Relaxed structures from a DFT study of Ru on Co's site at the basal ⟨a⟩ edge dislocation in Co (P63/mmc)

They can include metastable forms and reference structures, such as a clean host or a free molecule. Learned potentials proposed many of the starting structures, and made any amorphous part.

The defect in the perfect supercell (Co255Ru, net moment 421.8 μB), relaxed in RPBE with the first 22 atoms held:
256
Lattice="20.1267 0 0 10.0633 16.312 0 0 0 8.7151" pbc="T T T"
Co 8.805 6.117 0.726
Co 11.321 6.117 0.726
Co 18.869 10.195 0.726
Co 21.385 10.195 0.726
Co 10.063 0 1.453
Co 10.063 4.078 1.453
Co 20.127 12.234 1.453
Co 10.063 2.039 2.905
Co 10.063 6.117 2.905
Co 20.127 10.195 2.905
Co 20.126 14.273 2.905
Co 8.805 6.117 5.084
Co 11.321 6.117 5.084
Co 18.869 10.195 5.084
Co 21.385 10.195 5.084
Co 10.063 0 5.81
Co 10.063 4.078 5.81
Co 20.127 12.234 5.81
Co 10.063 2.039 7.263
Co 10.063 6.117 7.263
Co 20.127 10.195 7.263
Co 20.126 14.273 7.263
Co 3.783 2.043 0.727
Co 6.295 2.04 0.726
Co 8.807 2.04 0.727
Co 11.32 2.04 0.726
Co 13.833 2.04 0.726
Co 16.344 2.043 0.726
Co 1.278 2.067 0.72
Co 18.85 2.067 0.719
Co 3.776 6.12 0.727
Co 6.291 6.117 0.727
Co 13.836 6.117 0.727
Co 16.351 6.12 0.726
Co 18.868 6.119 0.727
Co 21.386 6.119 0.728
Co 6.288 10.191 0.727
Co 8.805 10.193 0.728
Co 11.323 10.193 0.728
Co 13.839 10.191 0.726
Co 16.354 10.195 0.727
Co 23.9 10.194 0.727
Co 11.341 14.244 0.719
Co 28.912 14.245 0.72
Co 13.847 14.269 0.726
Co 16.358 14.272 0.727
Co 18.871 14.272 0.727
Co 21.384 14.272 0.726
Co 23.896 14.272 0.726
Co 26.408 14.269 0.726
Co 2.556 -0.001 1.449
Co 17.568 0 1.45
Ru -0.002 -0.001 1.455
Co 5.046 0 1.452
Co 7.553 0 1.453
Co 12.572 0 1.452
Co 15.079 0 1.452
Co 2.52 4.086 1.455
Co 5.033 4.08 1.453
Co 7.548 4.079 1.452
Co 12.576 4.079 1.452
Co 15.091 4.08 1.452
Co 17.604 4.086 1.455
Co 20.125 4.079 1.453
Co 5.03 8.156 1.453
Co 7.546 8.155 1.452
Co 10.062 8.155 1.452
Co 12.578 8.155 1.452
Co 15.093 8.156 1.453
Co 17.609 8.157 1.452
Co 20.125 8.157 1.452
Co 22.641 8.157 1.452
Co 7.541 12.226 1.455
Co 10.062 12.232 1.453
Co 12.583 12.225 1.456
Co 15.097 12.231 1.453
Co 17.612 12.233 1.452
Co 22.64 12.233 1.452
Co 25.154 12.231 1.452
Co 2.516 2.037 2.906
Co 5.035 2.04 2.905
Co 7.55 2.039 2.905
Co 12.577 2.039 2.905
Co 15.092 2.04 2.905
Co 17.611 2.037 2.906
Co 20.127 2.066 2.93
Co 5.032 6.117 2.906
Co 7.548 6.117 2.906
Co 12.579 6.117 2.905
Co 15.095 6.117 2.906
Co 17.61 6.12 2.907
Co 20.127 6.119 2.908
Co 22.644 6.12 2.907
Co 7.547 10.192 2.907
Co 10.064 10.193 2.908
Co 12.581 10.191 2.907
Co 15.095 10.195 2.906
Co 17.611 10.195 2.906
Co 22.643 10.195 2.905
Co 25.158 10.195 2.906
Co 10.064 14.246 2.93
Co 12.579 14.276 2.906
Co 15.099 14.272 2.905
Co 17.613 14.272 2.905
Co 22.641 14.273 2.905
Co 25.155 14.272 2.905
Co 27.674 14.275 2.907
Co 3.784 0 3.632
Co 6.294 0 3.631
Co 8.806 0 3.632
Co 11.319 0 3.632
Co 13.83 0 3.631
Co 16.34 -0.001 3.632
Co 3.775 4.077 3.631
Co 6.29 4.078 3.631
Co 8.805 4.078 3.631
Co 11.319 4.078 3.631
Co 13.834 4.078 3.631
Co 16.349 4.077 3.631
Co 18.862 4.086 3.634
Co 21.388 4.086 3.634
Co 6.288 8.154 3.631
Co 8.804 8.154 3.631
Co 11.32 8.154 3.631
Co 13.836 8.154 3.631
Co 16.351 8.157 3.631
Co 18.867 8.157 3.631
Co 21.383 8.157 3.631
Co 23.899 8.157 3.631
Co 8.799 12.226 3.634
Co 11.325 12.225 3.634
Co 13.838 12.234 3.632
Co 16.353 12.234 3.631
Co 18.868 12.233 3.631
Co 21.383 12.234 3.631
Co 23.898 12.234 3.631
Co 26.413 12.234 3.631
Co 1.274 -0.001 3.666
Co 18.85 -0.001 3.666
Co 1.262 2.044 5.094
Co 3.778 2.04 5.085
Co 6.293 2.039 5.084
Co 8.807 2.04 5.084
Co 11.32 2.04 5.084
Co 13.835 2.039 5.083
Co 16.35 2.04 5.084
Co 18.866 2.043 5.094
Co 3.775 6.118 5.084
Co 6.29 6.117 5.084
Co 13.837 6.117 5.084
Co 16.352 6.119 5.084
Co 18.869 6.121 5.087
Co 21.384 6.121 5.087
Co 6.289 10.194 5.084
Co 8.806 10.192 5.087
Co 11.322 10.191 5.087
Co 13.838 10.194 5.084
Co 16.354 10.195 5.084
Co 23.9 10.195 5.084
Co 8.803 14.269 5.094
Co 11.325 14.268 5.094
Co 13.841 14.272 5.084
Co 16.356 14.272 5.084
Co 18.871 14.272 5.084
Co 21.384 14.273 5.084
Co 23.898 14.273 5.083
Co 26.413 14.272 5.084
Co -0.001 0 5.814
Co 2.528 -0.001 5.812
Co 5.038 0 5.81
Co 7.55 0 5.81
Co 12.574 0 5.809
Co 15.086 0 5.809
Co 17.596 0 5.812
Co 2.517 4.082 5.81
Co 5.032 4.079 5.81
Co 7.547 4.078 5.81
Co 12.577 4.078 5.809
Co 15.092 4.079 5.809
Co 17.607 4.082 5.81
Co 20.125 4.08 5.809
Co 5.03 8.156 5.81
Co 7.545 8.154 5.81
Co 10.062 8.153 5.809
Co 12.578 8.154 5.809
Co 15.093 8.156 5.81
Co 17.609 8.158 5.809
Co 20.125 8.158 5.81
Co 22.642 8.157 5.809
Co 7.543 12.229 5.81
Co 10.062 12.232 5.809
Co 12.581 12.229 5.81
Co 15.095 12.233 5.81
Co 17.611 12.233 5.81
Co 22.641 12.233 5.809
Co 25.156 12.233 5.81
Co 2.524 2.043 7.263
Co 5.038 2.041 7.263
Co 7.551 2.04 7.262
Co 12.576 2.04 7.262
Co 15.09 2.041 7.262
Co 17.603 2.044 7.262
Co 20.127 2.039 7.271
Co 5.033 6.118 7.263
Co 7.548 6.117 7.263
Co 12.579 6.116 7.263
Co 15.094 6.118 7.262
Co 17.609 6.121 7.263
Co 20.127 6.121 7.265
Co 22.645 6.121 7.264
Co 7.545 10.191 7.264
Co 10.064 10.191 7.265
Co 12.582 10.19 7.264
Co 15.097 10.194 7.263
Co 17.612 10.195 7.263
Co 22.642 10.195 7.263
Co 25.157 10.194 7.262
Co 10.064 14.273 7.271
Co 12.588 14.268 7.263
Co 15.101 14.271 7.263
Co 17.614 14.272 7.262
Co 22.64 14.272 7.262
Co 25.153 14.271 7.262
Co 27.667 14.268 7.262
Co 1.281 0 7.962
Co 3.786 0 7.988
Co 6.295 0 7.988
Co 8.806 0 7.989
Co 11.318 0 7.989
Co 13.829 0 7.988
Co 16.338 0 7.987
Co 18.843 -0.001 7.962
Co 3.774 4.081 7.99
Co 6.29 4.079 7.989
Co 8.805 4.078 7.989
Co 11.319 4.078 7.988
Co 13.834 4.079 7.988
Co 16.35 4.081 7.989
Co 18.866 4.087 7.984
Co 21.384 4.086 7.985
Co 6.287 8.154 7.989
Co 8.803 8.154 7.989
Co 11.32 8.154 7.988
Co 13.836 8.154 7.989
Co 16.351 8.157 7.989
Co 18.867 8.157 7.988
Co 21.383 8.157 7.988
Co 23.899 8.157 7.989
Co 8.803 12.225 7.985
Co 11.321 12.224 7.985
Co 13.837 12.23 7.99
Co 16.353 12.233 7.989
Co 18.868 12.233 7.989
Co 21.383 12.234 7.988
Co 23.897 12.233 7.988
Co 26.413 12.23 7.99
